Relaxed structures: I-42d AgAlSe2(101) on Pn-3m Cu2O(110)

2 cells of AgAlSe2(101) on 3 of Cu2O(110), with [010] along [1-10]; the film is strained by +2.5% and +0.3% in the plane and −1.3% along its normal. The learned potential PET-MAD placed the film on the substrate, for up to three pairs of terminations. DFT then relaxed up to 6 Å on each side of the interface, with the rest of the substrate held and the rest of the film rigid, and the same atoms of each slab alone.

The interface (16 Ag, 16 Al, 96 Cu, 48 O and 32 Se atoms), relaxed in r2SCAN+rVV10:
208
Lattice="0 5.996 0 -12.7194 0 0 0 0 57.6" pbc="T T F"
Cu -10.902 3.002 7.282
Cu -6.662 3.002 7.282
Cu -2.422 3.002 7.282
O -12.67 3.002 7.935
O -8.43 3.002 7.935
O -4.191 3.002 7.935
O -10.474 0.005 7.965
O -6.235 0.005 7.965
O -1.995 0.005 7.965
Cu -9.356 1.411 8.093
Cu -5.117 1.411 8.093
Cu -0.877 1.411 8.093
Cu -9.355 4.595 8.097
Cu -5.115 4.595 8.097
Cu -0.875 4.595 8.097
Cu -11.576 0.005 9.411
Cu -7.337 0.005 9.411
Cu -3.097 0.005 9.411
Cu -11.796 2.997 9.598
Cu -7.556 2.997 9.598
Cu -3.316 2.997 9.598
O -12.669 0.005 10.911
O -8.429 0.005 10.911
O -4.189 0.005 10.911
Cu -9.476 4.486 10.949
Cu -5.236 4.486 10.949
Cu -0.996 4.486 10.949
Cu -9.479 1.518 10.954
Cu -5.24 1.518 10.954
Cu -1 1.518 10.954
O -10.566 3.004 10.978
O -6.327 3.004 10.978
O -2.087 3.004 10.978
Cu -11.659 0 12.433
Cu -7.42 0 12.433
Cu -3.18 0 12.433
Cu -11.659 2.998 12.433
Cu -7.42 2.998 12.433
Cu -3.18 2.998 12.433
O -10.6 0 13.932
O -6.36 0 13.932
O -2.12 0 13.932
Cu -9.54 1.499 13.932
Cu -5.3 1.499 13.932
Cu -1.06 1.499 13.932
O -8.48 2.998 13.932
O -4.24 2.998 13.932
O 0 2.998 13.932
Cu -9.54 4.497 13.932
Cu -5.3 4.497 13.932
Cu -1.06 4.497 13.932
Cu -11.659 0 15.431
Cu -7.42 0 15.431
Cu -3.18 0 15.431
Cu -11.659 2.998 15.431
Cu -7.42 2.998 15.431
Cu -3.18 2.998 15.431
O -8.48 0 16.93
O -4.24 0 16.93
O 0 0 16.93
Cu -9.54 1.499 16.93
Cu -5.3 1.499 16.93
Cu -1.06 1.499 16.93
O -10.6 2.998 16.93
O -6.36 2.998 16.93
O -2.12 2.998 16.93
Cu -9.54 4.497 16.93
Cu -5.3 4.497 16.93
Cu -1.06 4.497 16.93
Cu -11.659 0 18.429
Cu -7.42 0 18.429
Cu -3.18 0 18.429
Cu -11.659 2.998 18.429
Cu -7.42 2.998 18.429
Cu -3.18 2.998 18.429
O -10.6 0 19.928
O -6.36 0 19.928
O -2.12 0 19.928
Cu -9.54 1.499 19.928
Cu -5.3 1.499 19.928
Cu -1.06 1.499 19.928
O -8.48 2.998 19.928
O -4.24 2.998 19.928
O 0 2.998 19.928
Cu -9.54 4.497 19.928
Cu -5.3 4.497 19.928
Cu -1.06 4.497 19.928
Cu -11.659 0 21.427
Cu -7.42 0 21.427
Cu -3.18 0 21.427
Cu -11.659 2.998 21.427
Cu -7.42 2.998 21.427
Cu -3.18 2.998 21.427
O -8.48 0 22.926
O -4.24 0 22.926
O 0 0 22.926
Cu -9.54 1.499 22.926
Cu -5.3 1.499 22.926
Cu -1.06 1.499 22.926
O -10.6 2.998 22.926
O -6.36 2.998 22.926
O -2.12 2.998 22.926
Cu -9.54 4.497 22.926
Cu -5.3 4.497 22.926
Cu -1.06 4.497 22.926
Cu -11.659 0 24.425
Cu -7.42 0 24.425
Cu -3.18 0 24.425
Cu -11.659 2.998 24.425
Cu -7.42 2.998 24.425
Cu -3.18 2.998 24.425
O -0.072 2.903 25.84
O -10.437 5.969 25.774
O -6.37 0.079 25.936
Cu -1.095 1.388 25.862
Cu -9.411 1.489 25.918
Cu -5.316 1.596 25.939
O -4.222 3.082 25.948
Cu -9.414 4.447 25.864
Cu -1.131 4.394 25.907
O -2.167 5.902 25.944
O -8.331 2.97 26.021
Cu -5.283 4.587 25.953
Cu -11.615 5.868 27.17
Cu -11.74 2.873 27.337
Cu -7.479 0.003 27.415
Cu -3.328 0.034 27.36
Cu -3.144 2.867 27.444
Cu -7.405 3.152 27.613
O -0.087 5.684 28.543
Cu -9.706 1.317 28.69
Cu -5.486 1.743 28.709
Cu -1.155 4.149 28.683
Cu -9.66 4.33 28.707
O -4.361 0.31 28.836
Cu -0.979 1.272 28.801
O -10.72 2.853 28.805
Cu -5.445 4.875 28.906
O -8.567 5.812 28.886
O -2.183 2.626 29
O -6.396 3.317 29.203
Cu -11.462 5.752 29.861
Cu -3.274 1.443 30.265
Cu -7.514 5.969 30.509
Al -6.624 3.494 30.97
Se -2.233 5.324 30.973
Se -8.636 2.289 31.056
Al -0.383 0.691 31.457
Se -4.624 2.452 31.933
Se -11.023 5.484 32.106
Al -2.755 3.757 32.649
Al -9.021 0.709 32.71
Se -7.061 5.256 32.785
Se -0.826 2.352 33.09
Ag -5.106 0.704 33.881
Ag -11.394 3.555 33.994
Se -3.176 5.035 34.626
Se -9.39 2.018 34.664
Ag -7.451 3.831 35.129
Ag -1.186 0.728 35.178
Se -5.505 2.213 36.045
Se -11.864 5.211 36.045
Al -10.027 0.698 36.522
Al -3.668 3.696 36.522
Se -1.713 2.445 37.159
Se -8.073 5.443 37.159
Al -6.117 0.699 37.795
Al -12.477 3.697 37.795
Se -10.635 2.22 38.269
Se -4.276 5.218 38.269
Ag -2.193 0.668 39.078
Ag -8.552 3.666 39.078
Se -6.589 2.002 39.746
Se -0.23 5 39.746
Ag -10.988 0.675 40.405
Ag -4.629 3.673 40.405
Se -2.555 2.213 41.217
Se -8.915 5.211 41.217
Al -7.077 0.698 41.694
Al -0.718 3.696 41.694
Se -11.482 2.445 42.331
Se -5.123 5.443 42.331
Al -3.167 0.699 42.966
Al -9.527 3.697 42.966
Se -7.685 2.22 43.44
Se -1.326 5.218 43.44
Ag -11.962 0.668 44.25
Ag -5.602 3.666 44.25
Se -3.639 2.002 44.918
Se -9.999 5 44.918
Ag -8.038 0.675 45.576
Ag -1.679 3.673 45.576
Se -12.357 2.209 46.38
Se -5.997 5.207 46.38
Al -4.186 0.71 46.857
Al -10.545 3.708 46.857
Se -8.566 2.473 47.471
Se -2.207 5.471 47.471
Al -0.297 0.782 48.231
Al -6.657 3.78 48.231
Se -4.681 2.356 48.549
Se -11.041 5.354 48.549
Ag -8.55 0.352 48.959
Ag -2.19 3.35 48.959
Ag -5.778 0.498 49.765
Ag -12.137 3.496 49.765
Se -0.881 1.61 50.351
Se -7.241 4.608 50.351

The strained slab of I-42d AgAlSe2(101) alone (16 Ag, 16 Al and 32 Se atoms), relaxed in r2SCAN+rVV10:
64
Lattice="0 5.996 0 -12.7194 0 0 0 0 33.6" pbc="T T F"
Se -8.325 2.248 7.097
Se -1.965 5.246 7.096
Se -4.468 2.383 7.928
Se -10.828 5.38 7.928
Al -0.254 0.298 8.223
Al -6.614 3.295 8.222
Al -8.997 0.707 8.739
Al -2.636 3.706 8.74
Se -0.677 2.32 9.331
Se -7.037 5.318 9.33
Ag -4.897 0.803 9.998
Ag -11.255 3.8 9.999
Se -9.486 1.963 10.741
Se -3.127 4.961 10.742
Ag -1.165 0.658 11.331
Ag -7.525 3.656 11.331
Se -5.48 2.185 12.198
Se -11.839 5.183 12.198
Al -10.002 0.669 12.675
Al -3.643 3.667 12.675
Se -1.688 2.417 13.312
Se -8.048 5.415 13.312
Al -6.092 0.671 13.948
Al -12.452 3.669 13.948
Se -10.61 2.191 14.422
Se -4.251 5.189 14.422
Ag -2.168 0.639 15.232
Ag -8.527 3.637 15.232
Se -6.564 1.973 15.899
Se -0.205 4.971 15.899
Ag -10.963 0.646 16.558
Ag -4.604 3.644 16.558
Se -2.53 2.185 17.37
Se -8.889 5.183 17.37
Al -7.053 0.669 17.847
Al -0.693 3.667 17.847
Se -11.457 2.417 18.484
Se -5.098 5.415 18.484
Al -3.142 0.671 19.119
Al -9.502 3.669 19.119
Se -7.66 2.191 19.593
Se -1.301 5.189 19.593
Ag -11.937 0.639 20.403
Ag -5.577 3.637 20.403
Se -3.614 1.973 21.071
Se -9.974 4.971 21.071
Ag -8.013 0.646 21.729
Ag -1.653 3.644 21.729
Se -12.332 2.18 22.533
Se -5.972 5.178 22.533
Al -4.16 0.681 23.01
Al -10.52 3.679 23.01
Se -8.541 2.444 23.624
Se -2.182 5.442 23.624
Al -0.272 0.754 24.384
Al -6.632 3.752 24.384
Se -4.656 2.327 24.702
Se -11.016 5.325 24.702
Ag -8.525 0.323 25.112
Ag -2.165 3.321 25.112
Ag -5.753 0.47 25.919
Ag -12.112 3.468 25.919
Se -0.856 1.581 26.504
Se -7.216 4.579 26.504

The interface (16 Ag, 16 Al, 96 Cu, 48 O and 32 Se atoms), relaxed in r2SCAN+rVV10:
208
Lattice="0 5.996 0 -12.7194 0 0 0 0 56" pbc="T T F"
Cu -10.902 3.002 6.535
Cu -6.662 3.002 6.535
Cu -2.422 3.002 6.535
O -10.474 0.005 7.217
O -6.235 0.005 7.217
O -1.995 0.005 7.217
O -12.67 3.002 7.188
O -8.43 3.002 7.188
O -4.191 3.002 7.188
Cu -9.356 1.411 7.346
Cu -5.117 1.411 7.346
Cu -0.877 1.411 7.346
Cu -9.355 4.595 7.35
Cu -5.115 4.595 7.35
Cu -0.875 4.595 7.35
Cu -11.576 0.005 8.664
Cu -7.337 0.005 8.664
Cu -3.097 0.005 8.664
Cu -11.796 2.997 8.851
Cu -7.556 2.997 8.851
Cu -3.316 2.997 8.851
O -12.669 0.005 10.164
O -8.429 0.005 10.164
O -4.189 0.005 10.164
Cu -9.479 1.518 10.207
Cu -5.24 1.518 10.207
Cu -1 1.518 10.207
O -10.566 3.004 10.231
O -6.327 3.004 10.231
O -2.087 3.004 10.231
Cu -9.476 4.486 10.202
Cu -5.236 4.486 10.202
Cu -0.996 4.486 10.202
Cu -11.659 0 11.686
Cu -7.42 0 11.686
Cu -3.18 0 11.686
Cu -11.659 2.998 11.686
Cu -7.42 2.998 11.686
Cu -3.18 2.998 11.686
O -10.6 0 13.185
O -6.36 0 13.185
O -2.12 0 13.185
Cu -9.54 1.499 13.185
Cu -5.3 1.499 13.185
Cu -1.06 1.499 13.185
O -8.48 2.998 13.185
O -4.24 2.998 13.185
O 0 2.998 13.185
Cu -9.54 4.497 13.185
Cu -5.3 4.497 13.185
Cu -1.06 4.497 13.185
Cu -11.659 0 14.684
Cu -7.42 0 14.684
Cu -3.18 0 14.684
Cu -11.659 2.998 14.684
Cu -7.42 2.998 14.684
Cu -3.18 2.998 14.684
O -8.48 0 16.183
O -4.24 0 16.183
O 0 0 16.183
Cu -9.54 1.499 16.183
Cu -5.3 1.499 16.183
Cu -1.06 1.499 16.183
O -10.6 2.998 16.183
O -6.36 2.998 16.183
O -2.12 2.998 16.183
Cu -9.54 4.497 16.183
Cu -5.3 4.497 16.183
Cu -1.06 4.497 16.183
Cu -11.659 0 17.682
Cu -7.42 0 17.682
Cu -3.18 0 17.682
Cu -11.659 2.998 17.682
Cu -7.42 2.998 17.682
Cu -3.18 2.998 17.682
O -10.6 0 19.181
O -6.36 0 19.181
O -2.12 0 19.181
Cu -9.54 1.499 19.181
Cu -5.3 1.499 19.181
Cu -1.06 1.499 19.181
O -8.48 2.998 19.181
O -4.24 2.998 19.181
O 0 2.998 19.181
Cu -9.54 4.497 19.181
Cu -5.3 4.497 19.181
Cu -1.06 4.497 19.181
Cu -11.659 0 20.68
Cu -7.42 0 20.68
Cu -3.18 0 20.68
Cu -11.659 2.998 20.68
Cu -7.42 2.998 20.68
Cu -3.18 2.998 20.68
O -8.48 0 22.179
O -4.24 0 22.179
O 0 0 22.179
Cu -9.54 1.499 22.179
Cu -5.3 1.499 22.179
Cu -1.06 1.499 22.179
O -10.6 2.998 22.179
O -6.36 2.998 22.179
O -2.12 2.998 22.179
Cu -9.54 4.497 22.179
Cu -5.3 4.497 22.179
Cu -1.06 4.497 22.179
Cu -11.659 0 23.678
Cu -7.42 0 23.678
Cu -3.18 0 23.678
Cu -11.659 2.998 23.678
Cu -7.42 2.998 23.678
Cu -3.18 2.998 23.678
O -2.111 0.061 25.146
Cu -9.499 1.391 25.14
Cu -1.053 1.563 25.135
Cu -9.539 4.39 25.144
Cu -5.275 4.543 25.142
O -6.356 0.037 25.172
Cu -5.285 1.536 25.19
O -8.455 2.903 25.186
O -4.216 3.039 25.177
O -12.707 3.059 25.183
Cu -1.062 4.546 25.169
O -10.584 5.903 25.161
Cu -11.85 0.044 26.498
Cu -11.559 2.816 26.602
Cu -7.299 3.002 26.616
Cu -7.473 5.818 26.623
Cu -3.164 0.084 26.652
Cu -3.258 3.055 26.756
O -0.28 0.106 27.939
Cu -5.197 1.607 27.939
Cu -1.4 4.608 27.97
Cu -9.581 1.028 28.14
Cu -1.31 1.618 28.144
O -10.541 2.543 28.076
O -6.246 3.119 28.096
Cu -9.509 4.022 28.084
Cu -5.212 4.617 28.097
O -4.121 0.102 28.212
O -8.497 5.546 28.151
O -2.387 3.091 28.374
Cu -11.507 5.268 28.872
Cu -7.122 0.078 29.289
Ag -7.87 2.612 29.7
Cu -3.395 0.544 29.954
Ag -3.633 3.635 30.195
Se -12.267 3.314 30.255
Ag -1.122 5.276 30.567
Se -5.776 1.042 30.815
Ag -10.712 5.11 31.372
Se -8.342 3.975 31.905
Se -2.2 1.12 31.968
Al -0.159 2.493 32.359
Al -6.481 5.475 32.405
Se -4.514 4.041 32.719
Se -10.94 1.153 32.954
Al -8.955 2.373 33.61
Al -2.701 5.355 33.593
Se -7.178 0.888 34.231
Se -0.848 3.918 34.154
Ag -5.083 2.455 34.77
Ag -11.452 5.387 34.83
Se -3.268 0.613 35.55
Se -9.628 3.611 35.55
Ag -1.308 2.284 36.208
Ag -7.667 5.282 36.208
Se -11.953 0.824 37.02
Se -5.593 3.822 37.02
Al -10.116 2.307 37.497
Al -3.756 5.305 37.497
Se -8.161 1.056 38.134
Se -1.802 4.054 38.134
Al -6.206 2.308 38.77
Al -12.565 5.306 38.77
Se -4.364 0.831 39.243
Se -10.724 3.828 39.243
Ag -2.281 2.277 40.053
Ag -8.641 5.275 40.053
Se -0.318 0.613 40.721
Se -6.678 3.611 40.721
Ag -11.077 2.284 41.379
Ag -4.717 5.282 41.379
Se -9.003 0.824 42.191
Se -2.643 3.822 42.191
Al -7.166 2.307 42.668
Al -0.806 5.305 42.668
Se -5.211 1.056 43.305
Se -11.571 4.054 43.305
Al -3.256 2.308 43.941
Al -9.615 5.306 43.941
Se -1.414 0.831 44.414
Se -7.774 3.828 44.414
Ag -12.088 2.297 45.286
Ag -5.728 5.295 45.286
Se -10.127 0.606 45.875
Se -3.767 3.603 45.875
Ag -8.355 2.445 46.613
Ag -1.995 5.443 46.613
Se -6.218 0.963 47.286
Se -12.577 3.961 47.286
Al -4.257 2.348 47.876
Al -10.617 5.346 47.876
Al -0.282 1.937 48.392
Al -6.642 4.935 48.392
Se -2.427 1.023 48.686
Se -8.786 4.021 48.686
Se -11.289 0.89 49.519
Se -4.929 3.888 49.519

The strained slab of I-42d AgAlSe2(101) alone (16 Ag, 16 Al and 32 Se atoms), relaxed in r2SCAN+rVV10:
64
Lattice="0 5.996 0 -12.7194 0 0 0 0 33.6" pbc="T T F"
Se -6.011 0.253 7.095
Se -12.369 3.252 7.094
Ag -7.463 2.145 7.689
Ag -1.101 5.143 7.689
Ag -4.687 1.985 8.481
Ag -11.044 4.983 8.479
Se -2.195 1.003 8.91
Se -8.556 4.001 8.91
Al -0.222 2.431 9.22
Al -6.583 5.428 9.221
Se -11.021 1.119 9.953
Se -4.661 4.117 9.954
Al -9.046 2.346 10.597
Al -2.686 5.344 10.596
Se -7.23 0.853 11.081
Se -0.869 3.852 11.081
Ag -5.168 2.336 11.845
Ag -11.527 5.334 11.845
Se -3.261 0.626 12.536
Se -9.62 3.624 12.536
Ag -1.3 2.297 13.194
Ag -7.66 5.295 13.194
Se -11.946 0.838 14.006
Se -5.586 3.836 14.006
Al -10.109 2.321 14.483
Al -3.749 5.319 14.483
Se -8.154 1.07 15.12
Se -1.794 4.068 15.12
Al -6.198 2.322 15.756
Al -12.558 5.32 15.756
Se -4.357 0.844 16.229
Se -10.716 3.842 16.229
Ag -2.274 2.29 17.039
Ag -8.633 5.288 17.039
Se -0.311 0.626 17.707
Se -6.67 3.624 17.707
Ag -11.069 2.297 18.365
Ag -4.71 5.295 18.365
Se -8.995 0.838 19.177
Se -2.636 3.836 19.177
Al -7.159 2.321 19.654
Al -0.799 5.319 19.654
Se -5.204 1.07 20.291
Se -11.563 4.068 20.291
Al -3.248 2.322 20.927
Al -9.608 5.32 20.927
Se -1.407 0.844 21.401
Se -7.766 3.842 21.401
Ag -12.08 2.311 22.273
Ag -5.72 5.309 22.273
Se -10.119 0.619 22.861
Se -3.759 3.617 22.861
Ag -8.347 2.458 23.599
Ag -1.988 5.456 23.599
Se -6.21 0.976 24.272
Se -12.57 3.974 24.272
Al -4.25 2.361 24.862
Al -10.609 5.359 24.862
Al -0.275 1.95 25.379
Al -6.634 4.949 25.379
Se -2.419 1.036 25.673
Se -8.779 4.035 25.673
Se -11.281 0.903 26.506
Se -4.922 3.901 26.506
